Relaxed structures: In(101) on N-ended Ta2N(0001) (ε-Fe2N structure)

The metal film is strained to fit the substrate, and the learned potential PET-MAD placed it. DFT then relaxed the substrate's upper half and the film's two nearest planes, with the rest of the film rigid.

The strained film alone (52 In atoms), relaxed in r2SCAN+rVV10:
52
Lattice="0 9.1434 0 -13.1973 -4.5717 0 0 0 29.9862" pbc="T T F"
In -10.619 0.004 15.131
In -7.942 4.455 15.061
In -12.983 -1.748 16.045
In -5.224 3.034 16.243
In -5.581 6.088 16.241
In -10.368 -3.287 16.343
In -8.001 -1.265 16.298
In -0.444 -0.054 16.328
In -11.067 2.84 16.329
In -2.399 4.154 16.305
In -4.976 0.096 16.42
In -2.712 7.149 16.448
In -8.084 1.79 16.66
In -12.22 0.464 18.033
In -0.868 2.02 18.889
In -7.967 -2.589 19.033
In -2.985 -0.287 19.033
In -3.78 2.959 19.044
In -12.93 3.411 19.04
In -6.804 3.51 19
In -9.806 3.831 18.994
In -11.079 -2.275 19.125
In -9.366 0.558 19.125
In -1.772 5.55 19.076
In -4.842 6.202 19.129
In -6.202 0.288 19.166
In -12.813 -3.178 21.659
In -4.691 -1.068 21.659
In -7.737 -0.716 21.659
In -10.782 -0.364 21.659
In -2.661 1.746 21.659
In -5.706 2.097 21.659
In -8.752 2.449 21.659
In -11.798 2.801 21.659
In -0.631 4.559 21.659
In -3.676 4.911 21.659
In -6.722 5.262 21.659
In -9.767 5.614 21.659
In -1.646 7.724 21.659
In -6.416 -2.082 24.358
In -9.462 -1.73 24.358
In -12.507 -1.378 24.358
In -1.34 0.38 24.358
In -4.386 0.732 24.358
In -7.431 1.083 24.358
In -10.477 1.435 24.358
In -2.355 3.545 24.358
In -5.401 3.897 24.358
In -8.447 4.248 24.358
In -11.492 4.6 24.358
In -0.325 6.358 24.358
In -3.371 6.71 24.358

The substrate's slab alone (30 N and 60 Ta atoms), relaxed in r2SCAN+rVV10:
90
Lattice="0 9.1434 0 -13.1973 -4.5717 0 0 0 29.9862" pbc="T T F"
Ta -8.837 -2.977 5.501
Ta -11.475 -1.594 5.5
Ta -6.196 -1.594 5.5
Ta -8.715 -0.001 5.504
Ta -3.436 -0.001 5.504
Ta -11.476 1.595 5.501
Ta -6.197 1.595 5.501
Ta -0.919 1.595 5.501
Ta -8.836 2.978 5.5
Ta -3.557 2.978 5.5
Ta -11.354 4.571 5.504
Ta -6.075 4.571 5.504
Ta -0.796 4.571 5.504
Ta -3.558 6.167 5.501
Ta -0.917 7.549 5.5
N -10.557 0 6.625
N -5.278 0 6.625
N 0.001 0 6.625
N -7.918 4.572 6.625
N -2.639 4.572 6.625
Ta -12.324 -3.058 7.87
Ta -9.684 -1.513 7.87
Ta -4.405 -1.513 7.87
Ta -12.306 0 7.868
Ta -7.027 0 7.868
Ta -1.748 0 7.868
Ta -9.684 1.513 7.87
Ta -4.405 1.514 7.87
Ta -12.324 3.058 7.87
Ta -7.045 3.058 7.87
Ta -1.766 3.058 7.87
Ta -9.666 4.572 7.868
Ta -4.387 4.572 7.868
Ta -7.045 6.085 7.87
Ta -1.766 6.085 7.87
N -10.558 -3.048 9.115
N -7.918 -1.524 9.115
N -7.919 1.524 9.115
N -2.639 1.524 9.115
N -10.558 3.048 9.115
N -5.279 3.048 9.115
N 0 3.048 9.115
N -5.279 6.096 9.115
N 0 6.096 9.115
N -2.639 7.619 9.115
Ta -8.803 -3.04 10.377
Ta -11.443 -1.531 10.377
Ta -6.164 -1.531 10.377
Ta -8.788 0 10.378
Ta -3.509 0 10.378
Ta -11.443 1.531 10.377
Ta -6.164 1.531 10.377
Ta -0.885 1.531 10.377
Ta -8.803 3.04 10.377
Ta -3.524 3.04 10.377
Ta -11.427 4.572 10.378
Ta -6.148 4.572 10.378
Ta -0.869 4.572 10.378
Ta -3.524 6.103 10.377
Ta -0.885 7.612 10.377
N -10.558 -0.001 11.552
N -5.279 -0.001 11.552
N 0 -0.001 11.552
N -7.918 4.571 11.552
N -2.639 4.571 11.552
Ta -12.296 -3.01 12.805
Ta -9.656 -1.564 12.804
Ta -12.363 0 12.804
Ta -7.084 0 12.804
Ta -1.805 0 12.804
Ta -9.656 1.562 12.805
Ta -4.377 1.562 12.805
Ta -12.295 3.008 12.804
Ta -7.016 3.008 12.804
Ta -1.737 3.008 12.804
Ta -9.724 4.572 12.804
Ta -4.445 4.571 12.804
Ta -7.017 6.134 12.805
Ta -1.738 6.134 12.805
Ta -4.377 7.579 12.804
N -10.559 -3.048 13.728
N -7.919 -1.524 13.728
N -7.92 1.524 13.728
N -2.64 1.524 13.728
N -10.558 3.048 13.728
N -5.279 3.048 13.728
N 0 3.048 13.728
N -5.28 6.095 13.728
N -0.001 6.095 13.728
N -2.64 7.619 13.728

The strained film alone (52 In atoms), relaxed in r2SCAN+rVV10:
52
Lattice="0 9.1434 0 -13.1973 -4.5717 0 0 0 29.9862" pbc="T T F"
In -7.801 -2.459 16.202
In -10.846 -2.107 16.202
In -2.725 0.003 16.202
In -5.77 0.355 16.202
In -8.816 0.706 16.202
In -11.861 1.058 16.202
In -0.694 2.816 16.202
In -3.74 3.168 16.202
In -6.785 3.52 16.202
In -9.831 3.871 16.202
In -12.877 4.223 16.202
In -1.709 5.981 16.202
In -4.755 6.333 16.202
In -12.621 -3.265 18.84
In -4.5 -1.155 18.84
In -7.545 -0.803 18.84
In -10.591 -0.452 18.84
In -2.469 1.658 18.84
In -5.515 2.01 18.84
In -8.56 2.362 18.84
In -11.606 2.713 18.84
In -0.439 4.472 18.84
In -3.484 4.823 18.84
In -6.53 5.175 18.84
In -9.575 5.527 18.84
In -1.454 7.637 18.84
In -6.246 -2.043 21.363
In -9.292 -1.691 21.363
In -12.338 -1.339 21.363
In -1.171 0.419 21.363
In -4.216 0.771 21.363
In -7.262 1.123 21.363
In -10.307 1.474 21.363
In -2.186 3.584 21.363
In -5.231 3.936 21.363
In -8.277 4.287 21.363
In -11.322 4.639 21.363
In -0.155 6.397 21.363
In -3.201 6.749 21.363
In -11.017 -2.705 24.062
In -2.895 -0.595 24.062
In -5.941 -0.243 24.062
In -8.987 0.108 24.062
In -12.032 0.46 24.062
In -0.865 2.218 24.062
In -3.911 2.57 24.062
In -6.956 2.922 24.062
In -10.002 3.273 24.062
In -13.047 3.625 24.062
In -1.88 5.383 24.062
In -4.926 5.735 24.062
In -7.971 6.087 24.062
